Relaxed surfaces of AlGa3Sm4Sr4O16 (Cm)

Miller indices refer to the conventional cell with roughly a = 7.7 Å, b = 7.7 Å, c = 12.3 Å, beta = 90.1°. A slab's termination, or an adsorbate's site, needn't be the most stable one. Unless it was free, the lattice is the bulk crystal's, which may come from another functional.

A (110) slab (2 Al, 6 Ga, 32 O, 8 Sm and 8 Sr atoms), relaxed in r2SCAN+rVV10 with the first 24 atoms held:
56
Lattice="5.409 0 0 0.006 12.2837 0 0 0 26.3074" pbc="T T F"
O 2.924 4.028 11.605
O 5.231 10.233 11.633
Sm 5.322 4.319 11.727
Sm 2.785 10.516 11.737
Sr 2.691 1.685 11.826
Ga 2.699 6.141 11.828
Sr 0.012 7.86 11.824
Al 0.007 12.248 11.816
O 0.084 1.977 11.899
O 2.615 8.206 11.913
O 1.329 11.949 13.138
O 4.089 12.112 13.139
O 1.357 5.749 13.169
O 4.064 5.951 13.168
O 2.62 2.04 14.433
O 0.103 8.207 14.427
Sr 0.013 1.687 14.506
Ga 0.017 6.142 14.511
Sr 2.701 7.851 14.51
Ga 2.704 12.278 14.512
Sm 2.802 4.347 14.613
Sm 5.338 10.517 14.596
O 5.203 4.029 14.738
O 2.903 10.204 14.711
O 1.706 5.847 8.032
O 4.462 11.983 8.026
Sr 2.732 7.88 8.977
Sr 0.04 1.698 9.068
O 2.621 1.916 9.05
Ga 0.205 6.124 9.111
O 0.034 8.11 9.079
Ga 2.944 12.26 9.109
O 5.157 4.11 9.305
Sm 2.763 4.289 9.277
O 2.558 10.287 9.311
Sm 0.073 10.454 9.3
O 3.966 6.171 10.28
O 1.289 12.188 10.423
O 1.265 5.93 10.643
O 4.049 12.254 10.617
O 3.995 6.126 15.723
O 1.268 12.102 15.703
O 1.289 6.058 16.002
O 4.005 0.021 16.051
O 2.561 4.119 17.026
O 5.187 10.324 17.044
Sm 0.063 4.274 17.051
Sm 2.765 10.45 17.066
Al 0.233 12.253 17.149
O 0.044 1.879 17.263
Ga 2.928 6.122 17.251
Sr 0.03 7.871 17.296
O 2.639 8.086 17.306
Sr 2.732 1.717 17.363
O 1.654 11.992 18.239
O 4.452 5.833 18.311

A (110) slab (2 Al, 6 Ga, 32 O, 8 Sm and 8 Sr atoms), relaxed in r2SCAN+rVV10 with the first 24 atoms held:
56
Lattice="5.409 0 0 0.006 12.2837 0 0 0 26.3019" pbc="T T F"
O 2.62 2.04 11.698
O 0.103 8.207 11.692
Sr 0.013 1.687 11.771
Ga 0.017 6.142 11.777
Sr 2.701 7.851 11.776
Ga 2.704 12.278 11.777
Sm 2.802 4.347 11.878
Sm 5.338 10.517 11.861
O 5.203 4.029 12.003
O 2.903 10.204 11.977
O 1.359 5.953 13.141
O 4.064 6.18 13.139
O 4.085 0.012 13.163
O 1.332 12.113 13.163
O 2.928 4.031 14.279
O 5.235 10.235 14.307
Sm 5.326 4.322 14.401
Sm 2.789 10.518 14.411
Sr 2.695 1.688 14.5
Ga 2.703 6.144 14.502
Sr 0.016 7.863 14.498
Al 0.011 12.25 14.491
O 0.088 1.979 14.573
O 2.619 8.209 14.587
O 4.568 5.84 8.008
O 1.739 11.984 8.089
Sr 2.751 1.726 8.982
O 2.436 4.156 8.963
Ga 2.965 6.034 9.017
Sr 0.066 7.878 9.031
O 5.117 10.339 9.045
O 0.043 1.799 9.123
O 2.682 8.001 9.08
Al 0.254 12.162 9.145
Sm 0.115 4.279 9.234
Sm 2.801 10.439 9.234
O 4.016 12.182 10.32
O 1.301 5.932 10.378
O 4.002 5.869 10.569
O 1.282 11.91 10.595
O 1.294 5.712 15.673
O 4.054 12.059 15.681
O 1.288 12.078 15.822
O 3.985 6.032 15.948
Sm 2.798 4.281 17.043
Sm 0.126 10.442 17
O 0.042 8.018 17.141
Sr 0.071 1.706 17.213
O 2.665 1.843 17.181
O 5.097 4.132 17.241
Ga 0.241 6.028 17.203
O 2.473 10.307 17.221
Ga 2.986 12.182 17.221
Sr 2.77 7.88 17.274
O 1.812 5.845 18.251
O 4.571 11.975 18.253

A (110) slab (3 Al, 9 Ga, 48 O, 12 Sm and 12 Sr atoms), relaxed in r2SCAN+rVV10 with the first 32 atoms held:
84
Lattice="5.409 0 0 0.006 12.2837 0 0 0 31.7164" pbc="T T F"
O 1.329 11.949 13.138
O 4.089 12.112 13.139
O 1.357 5.749 13.169
O 4.064 5.951 13.168
O 2.62 2.04 14.433
O 0.103 8.207 14.427
Sr 0.013 1.687 14.506
Ga 0.017 6.142 14.511
Sr 2.701 7.851 14.51
Ga 2.704 12.278 14.512
Sm 2.802 4.347 14.613
Sm 5.338 10.517 14.596
O 5.203 4.029 14.738
O 2.903 10.204 14.711
O 4.085 0.012 15.898
O 1.359 5.953 15.875
O 4.064 6.18 15.874
O 1.332 12.113 15.898
O 2.928 4.031 17.014
O 5.235 10.235 17.042
Sm 5.326 4.322 17.136
Sm 2.789 10.518 17.146
Sr 2.695 1.688 17.235
Ga 2.703 6.144 17.237
Sr 0.016 7.863 17.233
Al 0.011 12.25 17.225
O 0.088 1.979 17.308
O 2.619 8.209 17.322
O 1.333 11.952 18.547
O 4.094 12.115 18.548
O 1.361 5.752 18.578
O 4.068 5.954 18.577
O 1.715 5.812 8.046
O 4.467 11.948 8.052
Sr 2.726 7.857 8.977
Sr 0.037 1.678 9.072
O 2.632 1.882 9.079
Ga 0.204 6.077 9.119
O 0.028 8.073 9.098
Ga 2.944 12.224 9.123
O 5.142 4.083 9.312
Sm 2.76 4.26 9.312
O 2.515 10.268 9.324
Sm 0.071 10.421 9.345
O 3.961 6.138 10.289
O 1.283 12.184 10.451
O 4.042 12.175 10.64
O 1.259 5.879 10.652
O 2.932 4.011 11.666
O 5.327 10.196 11.701
Sr 2.679 1.652 11.835
Sm 5.3 4.302 11.785
Ga 2.705 6.146 11.817
Sr 5.396 7.807 11.815
Sm 2.716 10.512 11.775
Al 0.006 12.254 11.833
O 0.064 1.967 11.896
O 2.656 8.168 11.887
O 2.669 2.022 19.848
O 0.089 8.174 19.837
Ga 2.711 0.007 19.906
Sr 5.402 1.656 19.903
Ga 0.023 6.144 19.924
Sr 2.687 7.813 19.917
Sm 5.313 10.485 19.935
Sm 2.733 4.349 19.992
O 2.922 10.182 20.034
O 5.312 4.015 20.093
O 3.987 6.044 21.122
O 1.268 12.052 21.082
O 1.288 6.06 21.403
O 4.006 12.275 21.435
O 2.518 4.096 22.425
Sm 0.061 4.245 22.425
O 5.173 10.294 22.425
Sm 2.761 10.426 22.422
Al 0.231 12.208 22.525
O 0.041 1.845 22.637
Ga 2.927 6.091 22.654
Sr 0.027 7.855 22.715
O 2.655 8.062 22.688
Sr 2.726 1.692 22.76
O 1.655 11.955 23.616
O 4.453 5.802 23.706

A (110) slab (3 Al, 9 Ga, 48 O, 12 Sm and 12 Sr atoms), relaxed in r2SCAN+rVV10 with the first 32 atoms held:
84
Lattice="5.409 0 0 0.006 12.2837 0 0 0 31.7109" pbc="T T F"
O 1.359 5.953 13.141
O 4.064 6.18 13.139
O 4.085 0.012 13.163
O 1.332 12.113 13.163
O 2.928 4.031 14.279
O 5.235 10.235 14.307
Sm 5.326 4.322 14.401
Sm 2.789 10.518 14.411
Sr 2.695 1.688 14.5
Ga 2.703 6.144 14.502
Sr 0.016 7.863 14.498
Al 0.011 12.25 14.491
O 0.088 1.979 14.573
O 2.619 8.209 14.587
O 1.361 5.752 15.843
O 4.068 5.954 15.843
O 1.333 11.952 15.812
O 4.094 12.115 15.813
O 2.624 2.043 17.107
O 0.107 8.21 17.101
Sr 0.018 1.689 17.18
Ga 0.021 6.145 17.186
Sr 2.705 7.853 17.185
Ga 2.708 12.281 17.186
Sm 2.806 4.349 17.287
Sm 5.342 10.52 17.27
O 5.207 4.032 17.412
O 2.907 10.207 17.386
O 1.363 5.955 18.55
O 4.069 6.183 18.548
O 4.089 0.015 18.572
O 1.337 12.116 18.572
O 4.524 5.827 8.045
O 1.721 11.98 8.117
Sr 2.741 1.73 8.975
Sr 0.054 7.898 8.986
O 0.035 1.818 9.131
O 2.416 4.147 9.111
Ga 2.947 6.048 9.059
O 2.707 8.03 9.096
O 5.122 10.345 9.128
Al 0.249 12.18 9.176
Sm 0.085 4.274 9.321
Sm 2.79 10.451 9.307
O 4.011 12.228 10.335
O 1.28 6.048 10.353
O 3.976 5.847 10.618
O 1.274 11.964 10.632
O 2.645 2.056 11.726
O 0.064 8.218 11.723
Ga 2.708 0.075 11.797
Sr 0.003 1.658 11.782
Ga 0.006 6.224 11.783
Sr 2.689 7.807 11.757
O 0.053 4.033 11.884
Sm 2.646 4.364 11.859
O 2.913 10.197 11.889
Sm 5.307 10.513 11.869
O 2.936 4.042 19.81
Sm 5.307 4.342 19.822
O 5.387 10.225 19.812
Sm 2.697 10.548 19.845
Al 0.005 0.063 19.879
Sr 2.69 1.663 19.906
O 0.065 2.014 19.935
Ga 2.714 6.246 19.909
Sr 0.012 7.823 19.923
O 2.629 8.228 19.972
O 1.286 5.798 21.059
O 4.05 12.088 21.057
O 1.285 12.179 21.23
O 3.982 6.106 21.364
Sm 0.107 10.456 22.336
Sm 2.79 4.3 22.376
O 5.11 4.144 22.546
O 2.47 10.322 22.508
Sr 0.066 1.729 22.643
O 2.677 1.878 22.581
Ga 0.24 6.058 22.601
O 0.042 8.054 22.568
Ga 2.979 12.214 22.598
Sr 2.763 7.9 22.716
O 1.798 5.842 23.643
O 4.544 11.976 23.633
